Relaxed crystal structures

BaBeO2 (Cmce), relaxed in r2SCAN:
{"group": "Cmce", "cell": {"a": 5.421, "b": 10.615, "c": 7.237}, "sites": [["Ba", "8f", 0, 0.3427, 0.0642], ["Be", "8f", 0, 0.0479, 0.1372], ["O", "8f", 0, 0.107, 0.9229], ["O", "8e", 0.25, 0.0888, 0.25]]}

Ba3BeO4 (R-3c), relaxed in r2SCAN:
{"group": "R-3c", "cell": {"a": 7.695, "c": 16.466}, "sites": [["Ba", "18e", 0.5957, 0, 0.25], ["Be", "6a", 0, 0, 0.25], ["O", "18e", 0.2037, 0, 0.25], ["O", "6b", 0, 0, 0]]}

BaBeO2 (I-42d), relaxed in r2SCAN:
{"group": "I-42d", "cell": {"a": 5.337, "c": 7.087}, "sites": [["Ba", "4b", 0, 0, 0.5], ["Be", "4a", 0, 0, 0], ["O", "8d", 0.0956, 0.25, 0.125]]}

BaBeO2 (R-3c), relaxed in r2SCAN:
{"group": "R-3c", "cell": {"a": 13.042, "c": 7.459}, "sites": [["Ba", "18e", 0.5479, 0, 0.25], ["Be", "18e", 0.8831, 0, 0.25], ["O", "18e", 0.7638, 0, 0.25], ["O", "18e", 0.1207, 0, 0.25]]}

BaBeO2 (Cmce), relaxed in HSEsol:
{"group": "Cmce", "cell": {"a": 5.366, "b": 10.468, "c": 7.159}, "sites": [["Ba", "8f", 0, 0.3424, 0.0638], ["Be", "8f", 0, 0.0483, 0.1373], ["O", "8f", 0, 0.1075, 0.9218], ["O", "8e", 0.25, 0.0907, 0.25]]}

BaBeO2 (R-3c), relaxed in HSEsol:
{"group": "R-3c", "cell": {"a": 12.909, "c": 7.365}, "sites": [["Ba", "18e", 0.548, 0, 0.25], ["Be", "18e", 0.8827, 0, 0.25], ["O", "18e", 0.7629, 0, 0.25], ["O", "18e", 0.1214, 0, 0.25]]}

BaBeO2 (Cmcm), relaxed in r2SCAN:
{"group": "Cmcm", "cell": {"a": 4.704, "b": 11.79, "c": 5.428}, "sites": [["Ba", "4c", 0, 0.1934, 0.25], ["Be", "4c", 0, 0.9344, 0.25], ["O", "4a", 0, 0, 0], ["O", "4c", 0, 0.8028, 0.25]]}

CaBeO2 (Cmcm), relaxed in r2SCAN:
{"group": "Cmcm", "cell": {"a": 3.889, "b": 10.999, "c": 5.152}, "sites": [["Ca", "4c", 0, 0.1799, 0.25], ["Be", "4c", 0, 0.9269, 0.25], ["O", "4a", 0, 0, 0], ["O", "4c", 0, 0.7872, 0.25]]}

BaBeO2 (Fmmm), relaxed in r2SCAN:
{"group": "Fmmm", "cell": {"a": 5.782, "b": 6.192, "c": 14.311}, "sites": [["Ba", "8i", 0, 0, 0.3554], ["Be", "8i", 0, 0, 0.0681], ["O", "8i", 0, 0, 0.1727], ["O", "8g", 0.21, 0, 0]]}
